Relaxed structures from a DFT study of interstitial Mg at the 90° Shockley partial in Si (Fd-3m)

They can include metastable forms and reference structures, such as a clean host or a free molecule. Learned potentials proposed many of the starting structures, and made any amorphous part.

The defect in the dipole's cell (MgSi576), relaxed in r2SCAN:
577
Lattice="18.8602 -18.9094 0.0129 21.0645 18.9094 -0.0214 0 0 15.3992" pbc="T T T"
Si 19.641 -16.151 0.017
Si 21.829 -15.349 0.018
Si 15.071 -12.996 0.013
Si 21.737 -12.993 0.013
Si 17.291 -12.207 0.015
Si 23.923 -12.163 0.012
Si 10.566 -9.834 0.015
Si 17.253 -9.845 0.012
Si 23.895 -9.822 0.009
Si 19.476 -9.067 0.012
Si 19.497 -6.713 0.012
Si 26.119 -6.7 0.001
Si 8.263 -5.877 0.01
Si 15.072 -5.89 0.006
Si 21.718 -5.933 0.011
Si 28.333 -5.932 0.021
Si 21.804 -3.586 0.013
Si 28.373 -3.584 0.03
Si 15.168 -3.527 0.006
Si 3.681 -2.756 0.019
Si 17.437 -2.758 0.006
Si 24.024 -2.817 0.01
Si 17.735 -0.41 0.015
Si 1.084 0.396 0.029
Si 19.968 0.397 -0.003
Si 20.267 2.743 0.009
Si 34.019 2.708 0.011
Si 7.342 2.792 0.001
Si 13.748 2.895 0.018
Si 22.517 3.54 0.008
Si 36.228 3.55 0.001
Si 15.959 3.603 0.009
Si 16.021 5.939 0.011
Si 22.628 5.899 0.006
Si 29.394 5.938 0.026
Si 18.233 6.706 0.005
Si 24.869 6.683 0.007
Si 31.645 6.687 -0.001
Si 24.899 9.05 0.003
Si 11.643 9.064 -0.009
Si 18.253 9.052 0.006
Si 13.85 9.822 0.026
Si 20.46 9.845 -0.001
Si 27.132 9.837 0.013
Si 20.425 12.201 -0.004
Si 27.107 12.211 0.001
Si 16.026 12.926 -0.009
Si 22.633 12.994 -0.005
Si 22.538 15.353 -0.008
Si 18.111 16.128 -0.011
Si 30.596 -2.868 0.145
Si 3.35 -0.398 0.08
Si 7.632 0.43 0.071
Si 29.328 3.553 0.053
Si 13.827 12.155 0.057
Si 13.351 0.613 0.264
Si 31.2 -0.642 0.658
Si 11.138 0.619 1.256
Si 33.388 -0.61 1.671
Si 11.721 -3.42 1.807
Si 10.581 2.87 1.76
Si 16.324 -16.147 1.94
Si 18.525 -15.347 1.943
Si 18.421 -12.992 1.938
Si 25.025 -12.959 1.923
Si 13.905 -12.244 1.937
Si 20.627 -12.204 1.937
Si 13.896 -9.853 1.929
Si 20.589 -9.851 1.933
Si 27.184 -9.819 1.907
Si 16.133 -9.06 1.939
Si 22.797 -9.053 1.935
Si 29.402 -9.093 1.926
Si 9.435 -9.031 1.943
Si 29.394 -6.772 1.933
Si 16.162 -6.686 1.942
Si 22.817 -6.708 1.933
Si 9.438 -6.629 1.931
Si 18.405 -5.912 1.939
Si 25.031 -5.93 1.928
Si 11.689 -5.818 1.869
Si 25.109 -3.584 1.93
Si 4.835 -3.532 1.948
Si 18.506 -3.55 1.944
Si 33.752 -2.907 1.926
Si 20.75 -2.759 1.935
Si 27.319 -2.801 1.948
Si 14.056 -2.699 1.91
Si 21.009 -0.404 1.927
Si 27.554 -0.446 1.873
Si 23.253 0.389 1.902
Si 37.717 0.403 1.918
Si 23.616 2.729 1.923
Si 4.077 2.761 1.933
Si 16.973 2.752 1.939
Si 32.742 3.406 1.922
Si 19.2 3.542 1.936
Si 25.908 3.499 1.926
Si 6.228 3.608 1.905
Si 12.716 3.731 1.922
Si 32.734 5.82 1.92
Si 19.305 5.897 1.931
Si 25.995 5.875 1.919
Si 12.738 6.039 1.931
Si 14.954 6.737 1.936
Si 21.53 6.693 1.929
Si 8.343 6.768 1.862
Si 28.268 9.046 1.94
Si 14.956 9.065 1.947
Si 21.561 9.054 1.927
Si 17.157 9.84 1.931
Si 23.785 9.846 1.926
Si 17.121 12.182 1.93
Si 23.759 12.211 1.923
Si 19.312 12.984 1.923
Si 25.982 13.012 1.927
Si 19.215 15.335 1.916
Si 21.399 16.141 1.916
Si 21.087 18.5 1.927
Si 31.589 -6.011 2.018
Si 7.059 -2.703 1.956
Si 14.531 -0.372 2.011
Si 4.481 0.415 2
Si 16.748 0.399 1.965
Si 30.396 2.664 2.017
Si 28.249 6.654 1.972
Si 31.571 -3.684 2.087
Si 6.794 -0.337 2.107
Si 29.803 0.329 2.314
Si 11.237 -0.339 3.463
Si 34.26 0.346 3.692
Si 9.471 3.685 3.695
Si 26.086 -9.073 3.841
Si 12.778 -9.027 3.846
Si 12.792 -6.629 3.825
Si 24.059 -2.769 3.849
Si 10.661 -2.644 3.754
Si 24.284 -0.418 3.825
Si 36.572 -0.419 3.785
Si 1.106 0.404 3.847
Si 26.492 0.381 3.779
Si 33.983 2.712 3.827
Si 13.69 2.784 3.829
Si 22.526 3.537 3.85
Si 36.21 3.535 3.833
Si 22.636 5.9 3.849
Si 9.451 6.01 3.764
Si 24.882 6.685 3.844
Si 24.916 9.061 3.845
Si 20.417 12.19 3.848
Si 27.15 12.26 3.848
Si 22.623 12.984 3.846
Si 22.521 15.34 3.841
Si 18.108 16.143 3.837
Si 19.647 -16.148 3.868
Si 21.833 -15.344 3.87
Si 15.065 -13.008 3.858
Si 21.733 -12.994 3.862
Si 17.289 -12.215 3.861
Si 23.926 -12.197 3.858
Si 10.551 -9.864 3.861
Si 17.259 -9.85 3.859
Si 23.886 -9.855 3.856
Si 19.483 -9.065 3.859
Si 19.513 -6.707 3.858
Si 26.083 -6.746 3.852
Si 28.296 -6.036 3.852
Si 15.051 -5.87 3.865
Si 21.735 -5.912 3.856
Si 8.325 -5.798 3.864
Si 28.312 -3.726 3.859
Si 21.834 -3.559 3.853
Si 34.817 -3.616 3.883
Si 15.122 -3.495 3.872
Si 8.313 -3.384 3.854
Si 3.656 -2.765 3.864
Si 17.412 -2.748 3.871
Si 3.338 -0.405 3.87
Si 17.711 -0.4 3.931
Si 13.433 0.427 3.902
Si 19.976 0.392 3.886
Si 20.276 2.743 3.858
Si 26.99 2.702 3.876
Si 7.297 2.894 3.856
Si 15.908 3.552 3.859
Si 29.367 5.825 3.909
Si 15.998 5.903 3.86
Si 31.613 6.643 3.852
Si 18.215 6.683 3.854
Si 11.644 6.775 3.852
Si 18.242 9.033 3.852
Si 11.637 9.095 3.859
Si 13.855 9.817 3.877
Si 20.45 9.834 3.852
Si 27.153 9.869 3.857
Si 13.837 12.141 3.909
Si 16.019 12.951 3.862
Si 30.45 -2.868 4.018
Si 29.322 3.426 3.971
Si 7.707 0.605 4.123
Si 29.882 -0.625 4.547
Si 9.91 0.61 5.124
Si 27.67 -0.614 5.525
Si 10.448 2.854 5.628
Si 11.71 -3.432 5.74
Si 33.409 -0.434 5.716
Si 37.698 0.395 5.705
Si 8.357 6.748 5.715
Si 21.104 18.508 5.742
Si 16.298 -16.155 5.785
Si 18.507 -15.357 5.791
Si 18.412 -12.999 5.789
Si 25.023 -12.945 5.796
Si 13.94 -12.205 5.782
Si 20.621 -12.21 5.788
Si 20.583 -9.855 5.787
Si 13.913 -9.83 5.77
Si 27.192 -9.829 5.761
Si 22.791 -9.063 5.781
Si 29.396 -9.061 5.793
Si 9.433 -9.043 5.788
Si 16.148 -9.05 5.782
Si 16.176 -6.683 5.779
Si 22.808 -6.717 5.783
Si 29.388 -6.738 5.801
Si 9.436 -6.642 5.785
Si 31.594 -5.998 5.841
Si 18.419 -5.911 5.782
Si 25.018 -5.947 5.778
Si 11.681 -5.829 5.763
Si 18.525 -3.553 5.781
Si 25.074 -3.612 5.781
Si 4.82 -3.549 5.78
Si 27.283 -2.898 5.769
Si 20.773 -2.758 5.782
Si 33.697 -2.797 5.781
Si 7.029 -2.706 5.77
Si 14.016 -2.694 5.82
Si 21.061 -0.411 5.793
Si 4.322 0.409 5.821
Si 23.301 0.397 5.776
Si 16.959 2.746 5.787
Si 23.606 2.746 5.781
Si 4.081 2.772 5.782
Si 19.196 3.534 5.78
Si 25.876 3.529 5.781
Si 32.855 3.512 5.785
Si 6.238 3.63 5.8
Si 12.662 3.586 5.755
Si 12.705 5.932 5.763
Si 19.303 5.892 5.778
Si 25.98 5.894 5.778
Si 32.784 5.886 5.774
Si 14.919 6.694 5.784
Si 21.53 6.684 5.775
Si 28.235 6.665 5.805
Si 14.938 9.034 5.797
Si 21.561 9.045 5.774
Si 28.264 9.052 5.784
Si 17.147 9.812 5.776
Si 23.785 9.833 5.772
Si 17.122 12.154 5.772
Si 23.754 12.198 5.767
Si 19.307 12.983 5.77
Si 25.973 12.997 5.77
Si 19.216 15.341 5.765
Si 21.404 16.145 5.765
Si 31.567 -3.673 5.893
Si 6.53 -0.372 5.883
Si 16.584 0.406 5.852
Si 30.634 2.681 5.883
Si 14.263 -0.333 5.95
Si 31.225 0.373 6.174
Si 9.816 -0.37 7.31
Si 26.763 0.339 7.547
Si 10.409 -2.678 7.597
Si 24.444 -0.415 7.648
Si 34.514 0.371 7.601
Si 9.467 3.677 7.588
Si 9.443 6 7.642
Si 19.641 -16.15 7.716
Si 21.829 -15.348 7.718
Si 15.072 -12.995 7.713
Si 21.738 -12.992 7.713
Si 17.293 -12.203 7.715
Si 23.923 -12.162 7.712
Si 10.552 -9.86 7.716
Si 17.259 -9.838 7.712
Si 23.896 -9.821 7.709
Si 19.485 -9.055 7.712
Si 12.786 -9.049 7.697
Si 26.103 -9.038 7.686
Si 12.814 -6.664 7.675
Si 19.513 -6.696 7.713
Si 26.12 -6.699 7.702
Si 8.261 -5.88 7.709
Si 15.069 -5.896 7.706
Si 21.74 -5.906 7.71
Si 28.331 -5.928 7.723
Si 28.372 -3.582 7.733
Si 34.806 -3.637 7.681
Si 8.186 -3.507 7.698
Si 15.167 -3.53 7.706
Si 21.843 -3.548 7.712
Si 3.681 -2.755 7.718
Si 17.44 -2.758 7.707
Si 24.077 -2.756 7.705
Si 17.741 -0.409 7.715
Si 36.724 -0.414 7.66
Si 1.087 0.397 7.726
Si 19.981 0.392 7.699
Si 20.268 2.741 7.709
Si 27.025 2.697 7.668
Si 34.014 2.707 7.712
Si 7.342 2.792 7.701
Si 13.748 2.896 7.717
Si 29.33 3.439 7.742
Si 22.519 3.538 7.708
Si 36.224 3.55 7.702
Si 15.958 3.604 7.709
Si 29.366 5.835 7.72
Si 16.02 5.939 7.709
Si 22.627 5.897 7.705
Si 31.612 6.649 7.699
Si 11.647 6.744 7.683
Si 18.233 6.705 7.704
Si 24.869 6.678 7.706
Si 24.898 9.046 7.702
Si 11.641 9.067 7.691
Si 18.253 9.051 7.704
Si 13.849 9.823 7.722
Si 20.461 9.844 7.699
Si 27.133 9.831 7.711
Si 20.426 12.2 7.695
Si 27.106 12.207 7.699
Si 16.019 12.937 7.686
Si 22.633 12.993 7.693
Si 22.539 15.352 7.69
Si 18.103 16.131 7.686
Si 3.352 -0.397 7.779
Si 7.632 0.43 7.771
Si 13.824 12.156 7.752
Si 30.587 -2.852 7.855
Si 13.348 0.614 7.964
Si 31.128 -0.609 8.364
Si 11.136 0.619 8.956
Si 33.336 -0.611 9.358
Si 11.72 -3.422 9.506
Si 10.581 2.87 9.46
Si 16.325 -16.147 9.638
Si 18.526 -15.345 9.642
Si 18.423 -12.989 9.637
Si 25.025 -12.959 9.622
Si 13.9 -12.251 9.636
Si 20.63 -12.2 9.636
Si 13.893 -9.859 9.629
Si 20.594 -9.845 9.633
Si 27.184 -9.819 9.608
Si 16.132 -9.062 9.639
Si 29.401 -9.091 9.627
Si 9.434 -9.036 9.642
Si 22.802 -9.044 9.635
Si 29.392 -6.77 9.635
Si 16.164 -6.686 9.642
Si 22.827 -6.695 9.634
Si 9.437 -6.632 9.629
Si 18.409 -5.91 9.639
Si 25.042 -5.91 9.628
Si 11.688 -5.82 9.569
Si 25.129 -3.559 9.633
Si 4.835 -3.533 9.646
Si 18.514 -3.547 9.643
Si 33.744 -2.901 9.623
Si 20.763 -2.757 9.635
Si 14.055 -2.7 9.609
Si 21.046 -0.406 9.62
Si 27.6 -0.423 9.594
Si 23.317 0.387 9.576
Si 37.719 0.403 9.605
Si 23.627 2.735 9.624
Si 4.077 2.761 9.632
Si 16.974 2.753 9.638
Si 32.732 3.391 9.629
Si 19.202 3.541 9.636
Si 25.916 3.497 9.617
Si 6.228 3.608 9.604
Si 12.715 3.732 9.622
Si 32.725 5.807 9.62
Si 19.306 5.896 9.63
Si 25.996 5.873 9.622
Si 12.737 6.039 9.63
Si 14.953 6.738 9.634
Si 21.531 6.691 9.631
Si 8.342 6.768 9.562
Si 28.27 9.037 9.636
Si 14.955 9.065 9.643
Si 21.562 9.052 9.627
Si 17.157 9.84 9.627
Si 23.785 9.844 9.625
Si 17.121 12.182 9.621
Si 23.759 12.21 9.622
Si 19.312 12.984 9.62
Si 25.981 13.011 9.624
Si 19.214 15.335 9.609
Si 21.399 16.141 9.612
Si 21.088 18.5 9.621
Si 31.59 -6.019 9.715
Si 27.345 -2.78 9.661
Si 7.059 -2.703 9.655
Si 14.53 -0.373 9.709
Si 4.482 0.415 9.699
Si 16.748 0.399 9.661
Si 30.384 2.656 9.73
Si 28.254 6.64 9.656
Si 31.572 -3.697 9.777
Si 6.794 -0.337 9.806
Si 29.796 0.353 10.02
Si 11.236 -0.338 11.163
Si 34.276 0.339 11.356
Si 9.47 3.685 11.395
Si 26.087 -9.068 11.54
Si 12.779 -9.024 11.546
Si 12.794 -6.626 11.524
Si 10.661 -2.644 11.453
Si 24.289 -0.418 11.537
Si 36.583 -0.419 11.474
Si 1.106 0.404 11.543
Si 26.493 0.394 11.477
Si 33.987 2.703 11.524
Si 13.69 2.784 11.528
Si 36.211 3.531 11.534
Si 9.451 6.009 11.464
Si 24.885 6.685 11.546
Si 18.242 9.033 11.549
Si 24.916 9.061 11.546
Si 20.417 12.19 11.546
Si 27.149 12.26 11.544
Si 22.623 12.983 11.544
Si 22.521 15.34 11.538
Si 18.113 16.141 11.533
Si 19.648 -16.147 11.566
Si 21.834 -15.343 11.569
Si 15.066 -13.011 11.555
Si 21.735 -12.993 11.561
Si 17.288 -12.216 11.559
Si 23.927 -12.195 11.557
Si 10.554 -9.86 11.563
Si 17.259 -9.852 11.558
Si 23.888 -9.852 11.556
Si 19.483 -9.066 11.558
Si 19.513 -6.708 11.558
Si 26.086 -6.74 11.552
Si 28.299 -6.028 11.558
Si 15.052 -5.868 11.564
Si 21.735 -5.913 11.558
Si 8.325 -5.798 11.563
Si 28.324 -3.717 11.571
Si 21.836 -3.561 11.557
Si 34.827 -3.628 11.563
Si 15.124 -3.493 11.57
Si 8.312 -3.384 11.553
Si 3.656 -2.766 11.562
Si 24.06 -2.768 11.553
Si 17.414 -2.746 11.567
Si 3.337 -0.406 11.569
Si 17.718 -0.398 11.622
Si 13.433 0.427 11.601
Si 19.987 0.39 11.573
Si 20.28 2.741 11.559
Si 26.989 2.709 11.58
Si 7.297 2.894 11.556
Si 22.532 3.533 11.552
Si 15.908 3.553 11.558
Si 29.371 5.847 11.609
Si 15.998 5.905 11.559
Si 22.639 5.898 11.552
Si 31.616 6.649 11.551
Si 18.215 6.683 11.553
Si 11.644 6.774 11.552
Si 11.637 9.094 11.558
Si 13.857 9.813 11.576
Si 20.45 9.834 11.551
Si 27.153 9.869 11.551
Si 13.841 12.135 11.605
Si 16.023 12.942 11.555
Si 30.473 -2.878 11.716
Si 29.314 3.451 11.667
Si 7.706 0.604 11.823
Si 29.924 -0.628 12.221
Si 9.91 0.61 12.824
Si 27.663 -0.584 13.232
Si 10.448 2.854 13.328
Si 11.712 -3.429 13.439
Si 33.515 -0.476 13.398
Si 37.702 0.394 13.4
Si 8.357 6.748 13.414
Si 21.107 18.507 13.44
Si 16.301 -16.157 13.483
Si 18.509 -15.358 13.49
Si 18.412 -13 13.488
Si 25.023 -12.945 13.495
Si 13.944 -12.205 13.481
Si 20.621 -12.211 13.487
Si 20.583 -9.857 13.486
Si 13.914 -9.828 13.469
Si 27.192 -9.828 13.46
Si 16.147 -9.05 13.48
Si 22.791 -9.064 13.48
Si 29.398 -9.064 13.493
Si 9.435 -9.034 13.488
Si 16.174 -6.684 13.478
Si 22.807 -6.718 13.484
Si 29.393 -6.741 13.5
Si 9.438 -6.636 13.484
Si 31.602 -6.009 13.541
Si 18.415 -5.914 13.481
Si 25.019 -5.943 13.477
Si 11.684 -5.824 13.463
Si 18.519 -3.556 13.48
Si 25.074 -3.608 13.484
Si 4.82 -3.549 13.479
Si 27.285 -2.882 13.479
Si 20.763 -2.763 13.481
Si 33.725 -2.834 13.478
Si 7.029 -2.706 13.47
Si 14.018 -2.692 13.519
Si 21.044 -0.414 13.492
Si 4.32 0.408 13.52
Si 16.588 0.406 13.547
Si 23.271 0.392 13.472
Si 16.961 2.748 13.486
Si 23.608 2.737 13.488
Si 4.08 2.772 13.481
Si 19.197 3.535 13.479
Si 25.871 3.539 13.473
Si 32.865 3.514 13.485
Si 6.237 3.63 13.5
Si 12.662 3.585 13.455
Si 12.706 5.93 13.462
Si 19.303 5.894 13.478
Si 25.987 5.902 13.483
Si 32.789 5.893 13.471
Si 14.92 6.694 13.485
Si 21.531 6.684 13.475
Si 28.236 6.692 13.499
Si 14.939 9.033 13.498
Si 21.561 9.045 13.474
Si 28.263 9.069 13.484
Si 17.149 9.81 13.476
Si 23.785 9.835 13.472
Si 17.125 12.151 13.47
Si 23.754 12.199 13.467
Si 19.309 12.983 13.469
Si 25.974 12.997 13.469
Si 19.219 15.34 13.462
Si 21.406 16.144 13.464
Si 31.585 -3.687 13.588
Si 6.529 -0.372 13.583
Si 14.267 -0.332 13.647
Si 30.622 2.706 13.57
Si 31.349 0.362 13.797
Si 9.816 -0.369 15.01
Mg 29.109 0.862 15.121
Si 10.411 -2.677 15.296
Si 26.553 0.323 15.25
Si 34.541 0.377 15.304
Si 9.467 3.677 15.287
Si 9.443 6 15.341
Si 12.796 -9.033 15.396
Si 26.103 -9.04 15.385
Si 12.821 -6.654 15.374
Si 34.82 -3.65 15.388
Si 8.188 -3.505 15.398
Si 24.287 -0.494 15.38
Si 36.744 -0.415 15.364
Si 27.011 2.724 15.367
Si 11.648 6.742 15.382
